Relaxed surfaces of CaCo2Si3 (I4/mmm)

Miller indices refer to the conventional cell with roughly a = 4.0 Å, c = 23.2 Å. A slab's termination, or an adsorbate's site, needn't be the most stable one. Unless it was free, the lattice is the bulk crystal's, which may come from another functional.

A (001) slab (4 Ca, 8 Co and 12 Si atoms), relaxed in r2SCAN with the first 8 atoms held:
24
Lattice="5.5194 0 0 0 5.5194 0 0 0 26.85" pbc="T T F"
Ca 2.76 0 12.198
Ca 0 2.76 12.198
Co 0 0 13.478
Co 2.76 2.76 13.478
Si 1.38 1.38 14.588
Si 4.14 1.38 14.588
Si 1.38 4.14 14.588
Si 4.14 4.14 14.588
Ca 0 0 7.632
Si 2.76 0 8.769
Si 0 2.76 8.772
Co 1.393 1.392 9.846
Co 4.127 1.392 9.846
Co 1.393 4.127 9.846
Co 4.127 4.127 9.846
Si 0 0 11.056
Si 2.76 2.76 11.086
Si 1.449 1.311 16.958
Si 4.07 1.311 16.958
Si 1.449 4.208 16.958
Si 4.07 4.208 16.958
Co 0 0 17.949
Co 2.76 2.76 17.95
Ca 0 2.76 19.232

A (001) slab (2 Ca, 4 Co and 6 Si atoms), relaxed in r2SCAN with the first 5 atoms held:
12
Lattice="3.9028 0 0 0 3.9028 0 0 0 25.5702" pbc="T T F"
Si 0 0 11.042
Ca 1.951 1.951 12.198
Co 0 0 13.478
Si 1.951 0 14.588
Si 0 1.951 14.588
Ca 0 0 7.521
Si 1.951 1.951 8.692
Co 1.951 0 9.817
Co 0 1.951 9.817
Si 1.951 0 16.945
Si 0 1.951 16.945
Co 0 0 17.951

A (101) slab (6 Ca, 12 Co and 18 Si atoms), relaxed in r2SCAN:
36
Lattice="3.9028 0 0 -1.9514 11.9899 0 0 0 26.1878" pbc="T T F"
Ca 1.951 3.918 7.917
Si 0 0.223 8.306
Si 1.951 7.363 8.447
Co 0 6.252 8.537
Co 1.951 9.921 8.798
Si 0 10.845 9.075
Si 1.951 1.211 9.539
Co 0 2.187 9.473
Si 0 4.606 10.024
Co 1.951 5.822 10.23
Ca 0 8.203 10.536
Si 1.951 10.516 10.989
Si 0 0.868 11.388
Ca 1.951 3.196 11.755
Co 0 5.511 12.128
Si 1.951 6.699 12.327
Co 1.951 9.082 12.702
Si 0 10.179 12.881
Si 1.951 0.54 13.306
Co 0 1.637 13.486
Si 0 4.02 13.861
Co 1.951 5.209 14.06
Ca 0 7.523 14.433
Si 1.951 9.852 14.799
Si 0 0.203 15.199
Ca 1.951 2.516 15.652
Co 0 4.897 15.958
Si 1.951 6.114 16.164
Si 0 9.509 16.649
Co 1.951 8.533 16.715
Si 0 11.864 17.113
Co 0 0.799 17.39
Si 0 3.357 17.741
Co 1.951 4.467 17.65
Si 1.951 10.496 17.882
Ca 0 6.801 18.271

A (105) slab (8 Ca, 16 Co and 24 Si atoms), relaxed in r2SCAN:
48
Lattice="3.9028 0 0 -1.9514 15.3346 0 0 0 26.9684" pbc="T T F"
Co 1.951 1.641 7.671
Ca 1.951 14.366 8.091
Si 0 2.165 8.294
Si 1.951 3.767 8.389
Co 1.951 11.258 8.386
Si 1.951 9.185 9.023
Si 0 12.225 8.952
Ca 0 6.86 9.564
Si 1.951 0.847 9.738
Co 0 9.986 9.698
Si 0 3.82 9.994
Co 1.951 4.724 10.419
Co 0 14.096 10.455
Ca 1.951 11.808 11.142
Co 1.951 8.692 11.198
Si 1.951 14.896 11.204
Si 1.951 2.612 11.333
Si 1.951 6.559 11.947
Si 0 9.652 11.936
Co 0 7.475 12.721
Si 0 13.653 12.682
Si 0 1.341 12.809
Ca 0 4.45 12.841
Co 1.951 2.19 13.5
Co 0 11.532 13.469
Ca 1.951 9.272 14.127
Co 1.951 6.247 14.248
Si 1.951 12.38 14.16
Si 1.951 0.068 14.287
Si 1.951 4.069 15.032
Si 0 7.162 15.022
Si 0 11.109 15.636
Ca 0 1.913 15.827
Co 0 5.029 15.771
Si 1.951 14.16 15.764
Co 0 8.997 16.549
Co 0 14.96 16.513
Si 1.951 9.901 16.975
Si 0 12.874 17.23
Co 1.951 3.735 17.271
Ca 1.951 6.861 17.405
Si 0 4.536 17.945
Si 1.951 1.496 18.016
Co 0 2.463 18.583
Si 0 9.954 18.58
Si 1.951 11.557 18.674
Ca 1.951 14.69 18.877
Co 0 12.08 19.297

A (103) slab (6 Ca, 12 Co and 18 Si atoms), relaxed in r2SCAN:
36
Lattice="3.9028 0 0 -1.9514 13.1993 0 0 0 24.8184" pbc="T T F"
Si 0 4.624 7.515
Co 1.951 9.934 7.929
Si 1.951 12.148 8.157
Co 1.951 4.903 8.256
Si 0 10.552 8.456
Ca 1.951 2.206 8.586
Ca 0 7.405 8.802
Si 0 12.555 9.711
Co 0 4.414 9.833
Co 0 0.342 9.909
Si 1.951 9.586 10.127
Si 1.951 5.536 10.361
Si 0 2.494 10.99
Co 1.951 7.691 11.286
Si 1.951 11.676 11.303
Co 1.951 3.569 11.538
Si 0 8.695 11.774
Ca 1.951 0.618 12.297
Ca 0 5.657 12.521
Si 0 10.78 13.044
Co 0 2.706 13.281
Si 1.951 7.798 13.516
Co 1.951 11.784 13.532
Si 1.951 3.781 13.828
Si 0 0.739 14.457
Si 1.951 9.888 14.691
Co 1.951 5.933 14.91
Co 1.951 1.861 14.985
Si 0 6.92 15.107
Ca 0 12.069 16.016
Ca 0 4.07 16.232
Si 0 8.923 16.362
Co 0 1.372 16.562
Si 1.951 7.327 16.662
Co 1.951 9.54 16.89
Si 1.951 1.652 17.303

A (116) slab (10 Ca, 20 Co and 30 Si atoms), relaxed in r2SCAN with the first 20 atoms held:
60
Lattice="5.5194 0 0 0 14.4393 0 0 0 25.8311" pbc="T T F"
Co 0 9.397 11.172
Co 2.76 0.295 11.538
Si 2.76 5.819 12.036
Si 1.38 13.033 12.032
Si 4.14 13.033 12.032
Ca 0 1.343 12.272
Co 1.38 4.055 12.485
Co 4.14 4.055 12.485
Ca 0 6.766 12.699
Si 2.76 2.291 12.935
Si 1.38 9.516 12.939
Si 4.14 9.516 12.939
Co 2.76 7.815 13.433
Co 0 13.152 13.799
Si 0 4.237 14.297
Si 1.38 11.451 14.293
Si 4.14 11.451 14.293
Ca 2.76 14.2 14.533
Co 1.38 2.473 14.746
Co 4.14 2.473 14.746
Ca 0 4.592 7.612
Si 1.636 1.718 7.675
Si 3.884 1.718 7.675
Si 2.76 9.02 7.68
Ca 0 9.979 7.91
Co 1.387 7.316 8.121
Co 4.133 7.316 8.121
Si 2.76 5.661 8.458
Si 1.237 12.656 8.631
Si 4.282 12.656 8.631
Co 2.76 11.06 8.802
Co 0 2.005 9.118
Si 1.438 0.305 9.716
Si 4.081 0.305 9.716
Si 0 7.522 9.829
Ca 2.76 3.061 10.063
Co 1.368 5.672 10.226
Co 4.151 5.672 10.226
Ca 2.76 8.392 10.48
Si 0 3.921 10.633
Si 1.354 11.093 10.612
Si 4.165 11.093 10.612
Ca 2.76 5.131 14.942
Si 1.394 7.838 15.136
Si 4.126 7.838 15.136
Si 0 0.66 15.173
Co 0 6.112 15.618
Co 2.76 11.568 16.157
Si 2.76 2.678 16.605
Si 1.461 9.921 16.581
Si 4.059 9.921 16.581
Co 1.427 0.905 16.84
Co 4.092 0.905 16.84
Co 0 8.314 16.86
Ca 0 12.665 17.036
Si 2.76 13.636 17.328
Ca 0 3.505 17.492
Si 1.278 6.48 17.469
Si 4.241 6.48 17.469
Co 2.76 4.933 17.586

A (114) slab (10 Ca, 20 Co and 30 Si atoms), relaxed in r2SCAN:
60
Lattice="5.5194 0 0 2.7597 13.0543 0 0 0 26.5202" pbc="T T F"
Si 2.76 4.148 7.689
Ca 5.519 5.127 7.718
Si 4.281 7.878 7.967
Si 6.758 7.878 7.967
Ca 2.76 12.954 8.147
Co 1.396 2.56 8.426
Co 4.123 2.56 8.426
Co 2.76 6.34 8.446
Co 5.519 11.759 8.372
Si 4.127 10.119 8.678
Si 6.912 10.119 8.678
Si 2.76 0.91 8.973
Si 5.519 3.032 10.068
Si 4.158 6.719 10.205
Si 6.88 6.719 10.205
Co 2.76 10.539 10.411
Ca 2.76 4.015 10.567
Co 1.376 1.283 10.756
Co 4.143 1.283 10.756
Ca 5.519 11.654 11.022
Co 5.519 5.176 11.084
Si 4.098 8.888 11.208
Si 6.941 8.888 11.208
Si 2.76 12.708 11.48
Si 2.76 1.758 12.502
Si 1.375 5.545 12.803
Si 4.145 5.545 12.803
Co 5.519 9.304 12.899
Ca 5.519 2.797 13.01
Co 1.372 0.11 13.26
Co 4.148 0.11 13.26
Ca 2.76 10.476 13.51
Co 2.76 3.969 13.621
Si 4.134 7.729 13.717
Si 6.904 7.729 13.717
Si 5.519 11.515 14.018
Si 5.519 0.565 15.04
Si 1.338 4.386 15.312
Si 4.181 4.386 15.312
Co 2.76 8.097 15.436
Ca 2.76 1.62 15.499
Co 4.136 11.99 15.764
Co 6.903 11.99 15.764
Ca 5.519 9.258 15.953
Co 5.519 2.735 16.109
Si 1.399 6.555 16.315
Si 4.121 6.555 16.315
Si 2.76 10.242 16.452
Si 5.519 12.363 17.548
Si 1.367 3.154 17.842
Si 4.152 3.154 17.842
Co 2.76 1.514 18.148
Co 5.519 6.934 18.074
Co 4.156 10.713 18.094
Co 6.883 10.713 18.094
Ca 5.519 0.319 18.373
Si 1.522 5.395 18.553
Si 3.998 5.395 18.553
Ca 2.76 8.146 18.802
Si 5.519 9.125 18.831
